Relaxed point defects in Al6AsP5 (C2)

Each is one defect in a periodic cell, named by the atoms that it adds and removes. Nearby atoms may have rearranged, and its site needn't be the most stable one. Unless it was free, the lattice is the bulk crystal's, which may come from another functional.

Si in place of one P atom (Al24As4P19Si, charge +3), relaxed in r2SCAN+rVV10:
48
Lattice="2.4599 5.5018 -7.3821 2.4599 -5.5018 -7.3821 -12.3025 0 0.0002" pbc="T T T"
Al 4.256 1.408 -12.858
Al -1.699 -1.505 -12.639
P -0.005 0.033 -12.256
Al 1.843 -1.329 -11.615
Al -4.414 1.676 -11.348
P -2.456 -2.823 -10.959
P -8.595 0.055 -11.012
Al -6.807 -1.371 -10.423
Al -0.596 1.377 -10.403
P -4.903 -0.049 -9.914
P 1.221 -2.718 -9.819
P 1.216 2.783 -9.834
Al 3.08 -4.071 -9.273
Al -3.057 -1.364 -9.199
Al 3.03 1.441 -9.219
P -7.349 -2.801 -8.622
P -1.275 0.051 -8.568
P -7.203 2.939 -8.6
Al -5.507 -4.261 -8.293
Al -5.547 1.291 -8.084
Al 0.557 -1.382 -7.977
Al 0.573 4.086 -7.982
As -3.797 2.922 -7.483
As -9.84 -5.467 -7.364
As -3.739 -2.834 -7.38
As -9.829 0.018 -7.354
Si -5.847 4.51 -7.154
Al -7.925 -1.406 -6.801
Al -1.809 -4.157 -6.746
Al -1.771 1.368 -6.653
Al -8.25 3.919 -6.636
P -6.126 0.014 -6.24
P -0.025 -2.743 -6.122
P -0.016 2.805 -6.084
Al -4.322 -1.339 -5.559
Al 1.765 1.369 -5.467
P -8.631 -2.741 -4.974
P -2.497 0.013 -4.894
P -8.684 2.67 -4.801
Al -6.712 1.431 -4.471
Al -0.655 -1.371 -4.306
P -4.857 -2.743 -3.725
P 1.168 -0.009 -3.674
Al -9.206 -1.266 -3.211
Al -3.022 1.364 -3.026
P -7.292 0.012 -2.761
Al -5.454 -1.23 -2.011
P -3.649 0.012 -1.205

Si in place of one P atom (Al24As4P19Si, charge +2, atomic moments summing to 1.3 μB), relaxed in r2SCAN+rVV10:
48
Lattice="2.4599 5.5018 -7.3821 2.4599 -5.5018 -7.3821 -12.3025 0 0.0002" pbc="T T T"
Si -3.683 -0.003 -13.541
Al -1.698 -1.45 -12.796
P 0.032 0.024 -12.266
Al 1.857 -1.38 -11.679
Al -4.351 1.5 -11.528
P 3.689 0.004 -11.09
Al -6.775 -1.348 -10.496
Al -0.599 1.383 -10.432
P 1.22 -2.742 -9.863
P 1.229 2.759 -9.864
P -4.928 -0.025 -9.845
Al -3.058 -1.344 -9.258
Al 3.061 1.39 -9.287
P -7.407 -2.726 -8.655
P -7.366 2.728 -8.683
P -1.232 0.003 -8.613
Al -5.538 -4.048 -8.211
Al 0.576 -1.417 -8.013
Al -5.586 1.326 -8.005
Al 0.568 4.066 -8.02
As 2.447 -5.47 -7.403
As 2.457 -0.001 -7.397
As -3.704 2.751 -7.405
As -3.68 -2.766 -7.341
Al -7.959 -1.396 -6.769
Al -8.108 3.972 -6.838
Al -1.779 -4.174 -6.747
Al -1.791 1.332 -6.73
P -0.009 -2.744 -6.142
P -6.156 -0.007 -6.15
P -0.009 2.76 -6.137
Al 1.816 -4.093 -5.501
Al -4.316 -1.323 -5.485
Al 1.819 1.395 -5.521
P -8.623 -2.747 -4.942
P -2.462 0.008 -4.9
P -8.61 2.743 -4.903
Al -0.631 -1.371 -4.314
Al -6.768 1.379 -4.345
P -4.893 -2.738 -3.677
P 1.219 -0.002 -3.714
P -4.935 2.72 -3.65
Al -9.24 -1.356 -3.108
Al -3.05 1.371 -3.068
P -7.38 -0.02 -2.526
Al -5.511 -1.317 -1.876
Al 0.614 1.408 -1.928
P -3.671 0.003 -1.234

Si in place of one P atom (Al48As8P39Si, charge -1), relaxed in r2SCAN+rVV10:
96
Lattice="9.8425 0 7.3819 2.4599 11.0037 -7.3821 -2.4599 11.0037 7.3821" pbc="T T T"
Al 1.851 12.409 -5.506
P 1.231 11.003 -3.698
Al 3.089 9.639 -3.089
Al 3.072 15.155 -3.078
P 4.902 11.017 -2.464
Al 6.755 9.659 -1.907
P 2.463 8.255 -1.251
P 8.593 11.006 -1.262
P 2.463 13.76 -1.245
Al 4.261 6.837 -0.632
Al 4.262 12.337 -0.631
As 0.004 5.497 0
As 6.148 8.25 -0.007
As 0.007 11.003 0.003
As 6.147 13.758 0
Al 1.888 4.074 0.632
Al 8.034 6.84 0.629
Al 1.89 9.585 0.633
Al 8.032 12.34 0.619
Al 1.887 15.099 0.631
Al 1.881 20.583 0.632
P 3.686 5.497 1.243
P 9.828 8.261 1.237
P 3.686 11.007 1.243
P 9.836 13.747 1.239
P 3.686 16.515 1.244
Al 5.528 4.145 1.883
Al -0.619 6.908 1.884
Al 5.524 9.653 1.883
Al -0.617 12.409 1.894
Al 5.528 15.168 1.884
P 1.216 2.778 2.495
P 7.383 5.503 2.474
P 1.238 8.253 2.481
P 7.378 11.008 2.471
P 1.238 13.763 2.475
P 7.39 16.507 2.478
P 1.206 19.236 2.478
Al 3.066 1.397 3.078
Al 3.075 6.884 3.076
Al 9.219 9.645 3.072
Al 3.074 12.387 3.073
Al 9.219 15.131 3.069
Al 3.067 17.905 3.077
P 4.921 2.773 3.71
P 11.053 5.502 3.684
P 4.924 8.251 3.695
P -1.203 11.005 3.704
P 4.925 13.758 3.687
P 11.058 16.504 3.684
P 4.936 19.234 3.702
Al 6.764 1.387 4.289
Al 6.777 6.886 4.302
Al 0.641 9.636 4.321
Al 6.77 12.386 4.304
Al 0.61 15.153 4.296
Al 6.778 17.888 4.311
P 8.61 2.742 4.902
P 2.46 5.509 4.907
P 8.609 8.262 4.902
P 2.474 11.016 4.884
P 8.609 13.752 4.902
P 2.455 16.513 4.9
P 8.609 19.265 4.902
Al 4.327 4.172 5.501
Al 10.461 6.907 5.495
Al 4.307 9.659 5.505
Al -1.827 12.411 5.509
Al 10.469 12.407 5.492
Al 4.322 15.174 5.495
Al 10.46 17.91 5.485
P 6.177 5.506 6.141
P -0.008 8.233 6.124
P 6.156 11.006 6.14
P 0.008 13.779 6.114
P 6.172 16.506 6.141
Al 7.966 4.08 6.745
Al 1.811 6.854 6.75
Al 1.806 12.345 6.744
Al 7.937 20.608 6.738
Al 7.959 9.596 6.751
Al 7.96 15.084 6.755
As 3.717 8.234 7.385
As 3.705 13.772 7.364
As 9.84 16.503 7.378
As 9.819 21.993 7.372
Al 5.591 6.837 8.012
Al 5.564 12.34 8.021
P 7.387 8.26 8.63
Si 1.226 11.005 8.628
P 7.379 13.748 8.629
Al 3.079 9.659 9.275
Al 9.203 17.908 9.268
P 4.958 10.997 9.871
Al 6.787 9.651 10.469
Al 6.753 15.132 10.461

Si in place of one P atom (Al48As8P39Si, charge +1, atomic moments summing to 0.9 μB), relaxed in r2SCAN+rVV10:
96
Lattice="9.8425 0 7.3819 2.4599 11.0037 -7.3821 -2.4599 11.0037 7.3821" pbc="T T T"
Al 1.839 12.412 -5.479
P 1.229 11.001 -3.691
Al 3.077 9.646 -3.076
Al 3.087 15.135 -3.076
P 4.907 10.995 -2.424
Al 6.773 9.658 -1.854
P 2.468 8.25 -1.254
P 8.618 11.009 -1.239
P 2.466 13.757 -1.247
Al 4.267 6.84 -0.634
Al 4.26 12.348 -0.606
As 0.007 5.496 -0.008
As 6.152 8.242 0.016
As 0.003 10.998 -0.011
As 6.155 13.751 0.008
As 0.002 16.502 -0.006
Al 1.899 4.086 0.633
Al 8.034 6.834 0.643
Al 1.888 9.59 0.619
Al 8.035 12.336 0.645
Al 1.885 15.091 0.627
Al 1.818 20.535 0.552
P 3.685 5.508 1.245
P 9.837 8.26 1.245
P 3.687 10.998 1.24
P 9.836 13.751 1.243
P 3.685 16.504 1.246
Al 5.515 4.159 1.891
Al -0.62 6.903 1.872
Al 5.528 9.661 1.893
Al -0.62 12.404 1.872
Al 5.528 15.159 1.888
P 1.249 2.743 2.473
P 7.38 5.502 2.484
P 1.234 8.247 2.458
P 7.384 11.004 2.488
P 1.23 13.757 2.468
P 7.38 16.508 2.484
P 1.247 19.273 2.471
Al 3.077 12.397 3.038
Al 3.069 6.889 3.078
Al 9.219 9.638 3.084
Al 9.22 15.131 3.075
Al 3.07 17.883 3.073
Al 3.084 1.397 3.193
P 4.938 2.776 3.723
P 4.922 8.248 3.694
P -1.224 11.007 3.687
P 4.92 13.752 3.691
P 4.917 19.232 3.735
Al 6.775 1.397 4.325
Al 6.77 6.888 4.311
Al 0.624 9.634 4.269
Al 6.773 12.392 4.305
Al 0.619 15.159 4.273
Al 6.78 17.866 4.326
P 2.476 10.99 4.833
P 8.608 2.77 4.904
P 2.458 5.504 4.903
P 8.61 8.249 4.902
P 8.609 13.758 4.903
P 2.458 16.507 4.903
P 8.61 19.256 4.906
Al 4.317 4.176 5.526
Al 10.47 6.907 5.486
Al 4.325 9.667 5.487
Al 10.467 12.413 5.492
Al 4.303 15.151 5.49
Al 10.455 17.883 5.473
P 0.007 8.229 6.091
P 6.161 11.003 6.134
P -0.007 13.783 6.108
P 6.155 5.522 6.159
P 6.152 16.489 6.158
Al 1.794 12.344 6.612
Al 7.962 9.589 6.742
Al 7.946 20.585 6.748
Al 7.96 4.093 6.761
Al 1.801 6.826 6.752
Al 7.958 15.08 6.752
As 9.833 0.023 7.372
As 3.667 8.273 7.382
As 3.675 13.732 7.396
Al 5.58 6.85 8.038
Al 5.58 12.334 8.003
P 7.377 8.262 8.627
Si 1.232 11.053 8.611
P 7.377 13.75 8.627
Al 9.216 17.918 9.249
Al 3.147 9.609 9.352
P 4.947 11.025 9.878
Al 6.758 15.143 10.449
Al 6.78 9.633 10.467
P 8.614 5.488 11.05
P 8.611 16.515 11.052
Al 8.005 12.423 12.857

Si in place of one P atom (Al48As8P39Si, atomic moments summing to 0.5 μB), relaxed in r2SCAN+rVV10:
96
Lattice="9.8425 0 7.3819 2.4599 11.0037 -7.3821 -2.4599 11.0037 7.3821" pbc="T T T"
Al 1.863 12.412 -5.49
P 1.241 11.006 -3.693
Al 3.1 9.651 -3.082
Al 3.077 15.151 -3.075
P 4.925 11.02 -2.457
Al 6.774 9.664 -1.872
Al 0.63 12.41 -1.887
P 2.471 8.26 -1.254
P 8.626 11.009 -1.243
P 2.469 13.76 -1.244
Al 4.266 6.845 -0.632
Al 4.27 12.343 -0.623
As 0.004 5.508 -0.004
As 6.153 8.251 0.01
As 0.003 11.003 -0.002
As 6.157 13.757 0.007
Al 1.889 4.095 0.636
Al 8.041 6.844 0.64
Al 1.891 9.592 0.626
Al 8.039 12.34 0.635
Al 1.884 15.093 0.628
Al 1.904 20.5 0.589
P 3.687 5.512 1.246
P 9.842 8.268 1.243
P 3.687 11.01 1.243
P 9.848 13.744 1.24
P 3.687 16.504 1.247
Al 5.525 4.162 1.886
Al -0.626 6.913 1.88
Al 5.525 9.663 1.892
Al -0.624 12.407 1.886
Al 5.531 15.162 1.891
P 1.235 2.776 2.491
P 7.382 5.512 2.483
P 1.233 8.255 2.469
P 7.384 11.009 2.482
P 1.229 13.763 2.471
P 7.39 16.507 2.484
P 1.236 19.247 2.481
Al 3.098 1.439 3.132
Al 3.071 6.893 3.079
Al 9.226 9.648 3.08
Al 3.068 12.393 3.063
Al 9.222 15.125 3.071
Al 3.069 17.878 3.086
P 4.945 2.798 3.729
P 11.057 5.516 3.674
P 4.918 8.259 3.701
P 4.919 13.756 3.692
P 4.925 19.211 3.742
Al 6.768 1.394 4.307
Al 6.773 6.897 4.311
Al 0.624 9.641 4.29
Al 6.768 12.389 4.307
Al 0.609 15.169 4.278
Al 6.786 17.868 4.329
P 8.608 2.755 4.906
P 2.463 5.504 4.902
P 8.61 8.266 4.904
P 2.455 11.017 4.873
P 8.61 13.751 4.905
P 2.455 16.506 4.909
P 8.611 19.262 4.907
Al 4.327 4.184 5.522
Al 10.467 6.917 5.49
Al 4.3 9.673 5.5
Al -1.829 12.422 5.494
Al 4.315 15.163 5.499
Al 10.452 17.888 5.475
P 0.005 8.21 6.089
P 6.149 11.008 6.141
P -0.017 13.812 6.1
P 6.17 5.521 6.155
P 6.165 16.496 6.158
Al 1.812 6.825 6.747
Al 7.954 9.599 6.749
Al 1.767 12.384 6.681
Al 7.964 4.091 6.754
Al 7.957 15.075 6.759
Al 7.971 20.601 6.752
As 3.687 8.249 7.383
As -2.417 11.002 7.388
As 3.684 13.759 7.379
As 9.838 16.501 7.378
Al 5.582 6.847 8.027
Al 5.552 12.333 8.017
P 7.374 8.268 8.632
Si 1.217 11.067 8.619
P 7.366 13.741 8.633
Al 3.051 9.582 9.318
Al 9.214 17.915 9.259
P 4.895 11 9.865
Al 6.753 9.646 10.463
Al 6.754 15.14 10.457
P 8.603 5.494 11.054
P 8.609 11.005 11.075
